Relaxed crystal structures

CsSb (P21/c), relaxed in r2SCAN+rVV10:
{"group": "P2_1/c", "cell": {"a": 7.593, "b": 7.323, "c": 14.343, "beta": 112.87}, "sites": [["Cs", "4e", 0.2087, 0.0934, 0.3372], ["Cs", "4e", 0.2416, 0.6733, 0.5287], ["Sb", "4e", 0.3375, 0.1734, 0.6356], ["Sb", "4e", 0.3374, 0.5921, 0.2835]]}
